Relaxed structures: P-3m1 Ba3MgNb2O9(11-20) on P42/nmc HfO2(100)

1 cell of Ba3MgNb2O9(11-20) on 4 of HfO2(100), with [0001] along [010]; the film is strained by +3.2% and +0.8% in the plane and −1.0% along its normal. The learned potential PET-MAD placed the film on the substrate, for up to three pairs of terminations. DFT then relaxed up to 6 Å on each side of the interface, with the rest of the substrate held and the rest of the film rigid, and the same atoms of each slab alone.

The interface (21 Ba, 44 Hf, 7 Mg, 14 Nb and 151 O atoms), relaxed in r2SCAN+rVV10:
237
Lattice="7.1284 0 0 0 10.3046 0 0 0 53.76" pbc="T T F"
O 1.782 0.911 7.233
O 5.346 0.911 7.233
O 1.782 6.063 7.233
O 5.346 6.063 7.233
O 1.781 3.343 7.299
O 5.345 3.343 7.299
O 1.781 8.495 7.299
O 5.345 8.495 7.299
Hf -0.001 2.046 7.573
Hf 3.564 2.046 7.573
Hf -0.001 7.199 7.573
Hf 3.564 7.199 7.573
Hf 1.782 4.676 8.838
Hf 5.347 4.676 8.838
Hf 1.782 9.829 8.838
Hf 5.347 9.829 8.838
O 0.001 0.693 9.085
O 3.565 0.693 9.085
O 3.563 3.313 9.132
O 7.128 3.313 9.132
O 0.001 5.846 9.085
O 3.565 5.846 9.085
O 3.563 8.465 9.132
O 7.128 8.465 9.132
O 1.781 4.135 10.898
O 5.345 4.135 10.898
O 1.781 9.288 10.898
O 5.345 9.288 10.898
O 1.783 1.568 11.055
O 5.347 1.568 11.055
Hf 0.002 2.522 11.065
Hf 3.566 2.522 11.065
O 1.783 6.72 11.055
O 5.347 6.72 11.055
Hf 0.002 7.675 11.065
Hf 3.566 7.675 11.065
Hf 1.782 0 12.738
Hf 5.346 0 12.738
O 0 1.038 12.738
O 3.564 1.038 12.738
O 0 3.615 12.738
O 3.564 3.615 12.738
Hf 1.782 5.152 12.738
Hf 5.346 5.152 12.738
O 0 6.191 12.738
O 3.564 6.191 12.738
O 0 8.767 12.738
O 3.564 8.767 12.738
O 1.782 1.538 14.52
O 5.346 1.538 14.52
Hf 0 2.576 14.52
Hf 3.564 2.576 14.52
O 1.782 4.114 14.52
O 5.346 4.114 14.52
O 1.782 6.69 14.52
O 5.346 6.69 14.52
Hf 0 7.729 14.52
Hf 3.564 7.729 14.52
O 1.782 9.266 14.52
O 5.346 9.266 14.52
Hf 1.782 0 16.302
Hf 5.346 0 16.302
O 0 1.038 16.302
O 3.564 1.038 16.302
O 0 3.615 16.302
O 3.564 3.615 16.302
Hf 1.782 5.152 16.302
Hf 5.346 5.152 16.302
O 0 6.191 16.302
O 3.564 6.191 16.302
O 0 8.767 16.302
O 3.564 8.767 16.302
O 1.782 1.538 18.084
O 5.346 1.538 18.084
Hf 0 2.576 18.084
Hf 3.564 2.576 18.084
O 1.782 4.114 18.084
O 5.346 4.114 18.084
O 1.782 6.69 18.084
O 5.346 6.69 18.084
Hf 0 7.729 18.084
Hf 3.564 7.729 18.084
O 1.782 9.266 18.084
O 5.346 9.266 18.084
Hf 1.782 0 19.866
Hf 5.346 0 19.866
O 0 1.038 19.866
O 3.564 1.038 19.866
O 0 3.615 19.866
O 3.564 3.615 19.866
Hf 1.782 5.152 19.866
Hf 5.346 5.152 19.866
O 0 6.191 19.866
O 3.564 6.191 19.866
O 0 8.767 19.866
O 3.564 8.767 19.866
O 5.336 1.617 21.5
Hf 0.004 2.577 21.637
Hf 3.54 2.555 21.627
O 5.36 6.691 21.625
Hf 3.567 7.736 21.631
Hf 7.127 7.718 21.578
O 1.825 9.265 21.591
O 1.766 1.524 21.682
O 5.373 4.116 21.708
O 1.783 4.167 21.664
O 5.31 9.277 21.658
O 1.772 6.703 21.849
O 0.068 8.792 23.307
O 3.615 1.014 23.402
O 6.988 0.996 23.359
O 3.453 3.593 23.447
O 3.505 8.796 23.416
Hf 1.753 10.27 23.441
O 0.158 3.601 23.503
Hf 5.322 4.934 23.537
Hf 5.311 10.102 23.584
O 3.743 6.171 23.659
Hf 1.854 5.023 23.752
O 6.959 6.114 23.784
O 1.687 1.379 25.027
Hf 0.193 7.71 25.038
Hf 6.929 2.332 25.077
O 5.443 8.706 25.093
Hf 3.494 2.355 25.153
O 5.305 3.751 25.215
Hf 3.484 7.776 25.197
O 1.706 9.084 25.18
O 5.278 1.147 25.33
O 1.857 6.53 25.265
O 2.069 3.936 25.57
O 4.693 6.563 26.419
O 0.158 2.481 27.035
O 0.023 7.883 27.042
O 3.56 8.744 27.054
O 3.253 2.244 27.239
Ba 1.037 0.078 27.617
O 0.598 5.184 27.579
Nb 1.626 3.704 27.741
Nb 5.345 8.003 27.651
Ba 5.315 4.285 27.901
Mg 4.298 0.841 28.21
O 5.646 9.776 28.218
Ba 2.181 7.024 28.286
O 2.923 4.6 28.855
O 5.121 7.008 29.221
O 2.962 0.09 29.524
O 0.824 3.138 29.461
O 5.337 1.925 29.553
O 0.722 8.646 29.696
Nb 6.564 2.523 30.866
O 5.614 4.346 30.866
O 3.019 7.768 30.933
Nb 1.991 9.42 30.894
Ba 5.529 9.496 30.915
O 0.618 0.903 30.997
Ba 3.038 2.545 30.956
Ba 0.597 5.957 31.032
Mg 4.331 6.082 30.984
O 3.03 0.014 32.317
O 5.521 1.794 32.314
O 0.713 3.482 32.347
O 0.712 8.634 32.346
O 3.03 5.173 32.382
O 5.522 6.946 32.379
Ba 0.712 0.906 33.774
Mg 4.276 0.906 33.773
O 3.034 2.713 33.77
Nb 1.989 4.341 33.773
Ba 5.474 4.352 33.774
O 0.711 6.057 33.773
Ba 3.078 7.764 33.772
Nb 6.563 7.772 33.773
O 5.521 9.402 33.774
O 3.03 0.021 35.234
O 5.522 1.794 35.231
O 0.712 3.482 35.198
O 3.03 5.166 35.17
O 5.521 6.947 35.167
O 0.713 8.634 35.2
O 0.711 0.905 36.626
Ba 3.078 2.612 36.624
Nb 6.563 2.62 36.625
O 5.521 4.25 36.627
Ba 0.712 6.058 36.626
Mg 4.276 6.059 36.626
O 3.034 7.865 36.623
Nb 1.989 9.493 36.626
Ba 5.474 9.505 36.627
O 3.03 0.014 38.022
O 5.521 1.794 38.019
O 0.713 3.482 38.052
O 3.03 5.173 38.087
O 5.522 6.946 38.084
O 0.712 8.634 38.05
Ba 0.712 0.906 39.478
Mg 4.276 0.906 39.478
O 3.034 2.713 39.475
Nb 1.989 4.341 39.478
Ba 5.474 4.352 39.479
O 0.711 6.057 39.478
Ba 3.078 7.764 39.477
Nb 6.563 7.772 39.478
O 5.521 9.402 39.479
O 3.03 0.021 40.939
O 5.522 1.794 40.936
O 0.712 3.482 40.903
O 3.03 5.166 40.874
O 5.521 6.947 40.871
O 0.713 8.634 40.904
Ba 3.086 2.578 42.237
O 0.706 0.943 42.31
Nb 6.595 2.639 42.344
O 5.588 4.286 42.326
Mg 4.331 6.1 42.344
O 3.008 7.823 42.345
Nb 1.946 9.42 42.343
Ba 5.442 9.464 42.301
Ba 0.686 6.105 42.384
O 0.604 8.751 43.618
O 3.194 5.033 43.701
O 5.519 1.84 43.775
O 0.69 3.34 43.85
O 5.572 7.014 43.818
O 2.95 10.261 43.787
Mg 4.196 0.955 44.883
Ba 0.733 0.83 45.057
Nb 2.177 4.335 45.087
O 2.92 2.466 45.248
Ba 5.57 4.689 45.234
O 0.848 5.747 45.151
O 5.359 9.644 45.274
Nb 6.421 8.051 45.364
Ba 2.98 7.607 45.537
O 0.806 8.717 46.254
O 3.163 5.002 46.451
O 5.489 7.022 46.52

The strained slab of P-3m1 Ba3MgNb2O9(11-20) alone (21 Ba, 7 Mg, 14 Nb and 63 O atoms), relaxed in r2SCAN+rVV10:
105
Lattice="7.1284 0 0 0 10.3046 0 0 0 33.6" pbc="T T F"
O 5.296 6.983 6.933
O 0.624 3.3 7.135
O 0.725 8.652 7.104
Nb 6.368 7.984 8.014
Ba 0.709 0.82 8.141
O 3.207 2.707 8.107
Ba 5.5 4.546 8.111
O 0.866 5.857 8.193
Ba 2.9 7.674 8.156
O 5.365 9.627 8.172
Nb 1.783 4.141 8.303
Mg 4.278 1.03 8.514
O 3.226 5.227 9.346
O 2.96 0.108 9.619
O 5.686 1.888 9.572
O 5.66 7.039 9.632
O 0.927 3.49 9.835
O 0.665 8.802 9.758
Mg 4.326 6.083 10.949
O 5.588 4.273 11.036
Ba 0.7 6.142 11.014
O 3.038 7.9 11.001
Nb 1.953 9.496 11.049
O 0.721 0.988 11.12
Ba 3.128 2.649 11.139
Nb 6.607 2.621 11.126
Ba 5.471 9.439 11.08
O 3.039 0.042 12.467
O 5.53 1.823 12.464
O 0.722 3.51 12.497
O 3.038 5.202 12.531
O 5.531 6.974 12.528
O 0.721 8.662 12.495
Ba 0.721 0.934 13.923
Mg 4.285 0.935 13.923
O 3.043 2.742 13.92
Nb 1.998 4.37 13.922
Ba 5.483 4.381 13.924
O 0.72 6.086 13.923
Ba 3.087 7.793 13.921
Nb 6.572 7.801 13.922
O 5.53 9.431 13.924
O 0.721 3.51 15.347
O 3.039 5.195 15.319
O 5.53 6.975 15.316
O 0.722 8.663 15.349
O 3.038 0.049 15.383
O 5.531 1.822 15.381
O 0.72 0.934 16.775
Ba 3.087 2.64 16.774
Nb 6.572 2.649 16.775
O 5.53 4.278 16.776
Ba 0.721 6.087 16.776
Mg 4.285 6.088 16.775
O 3.043 7.894 16.772
Nb 1.998 9.522 16.775
Ba 5.483 9.533 16.776
O 3.039 0.042 18.172
O 5.53 1.823 18.168
O 0.722 3.51 18.201
O 3.038 5.202 18.236
O 5.531 6.974 18.233
O 0.721 8.662 18.2
Ba 0.721 0.934 19.628
Mg 4.285 0.935 19.628
O 3.043 2.742 19.625
Nb 1.998 4.37 19.627
Ba 5.483 4.381 19.629
O 0.72 6.086 19.628
Ba 3.087 7.793 19.626
Nb 6.572 7.801 19.627
O 5.53 9.431 19.629
O 3.039 5.195 21.024
O 5.53 6.975 21.021
O 3.038 0.049 21.088
O 5.531 1.822 21.086
O 0.721 3.51 21.052
O 0.722 8.663 21.054
Ba 3.095 2.607 22.386
O 0.714 0.971 22.459
Nb 6.603 2.668 22.494
O 5.597 4.315 22.475
Ba 0.695 6.134 22.534
Mg 4.34 6.128 22.493
O 3.017 7.851 22.495
Nb 1.955 9.449 22.492
Ba 5.451 9.493 22.451
O 0.613 8.78 23.767
O 5.528 1.869 23.925
O 3.203 5.061 23.851
O 2.958 10.29 23.937
O 0.699 3.368 23.999
O 5.581 7.043 23.967
Mg 4.205 0.983 25.032
Ba 0.742 0.858 25.207
Nb 2.186 4.364 25.236
O 0.857 5.775 25.3
O 2.929 2.494 25.398
Ba 5.578 4.718 25.384
O 5.368 9.672 25.423
Nb 6.43 8.08 25.514
Ba 2.989 7.636 25.686
O 0.815 8.745 26.403
O 3.172 5.031 26.6
O 5.498 7.051 26.67
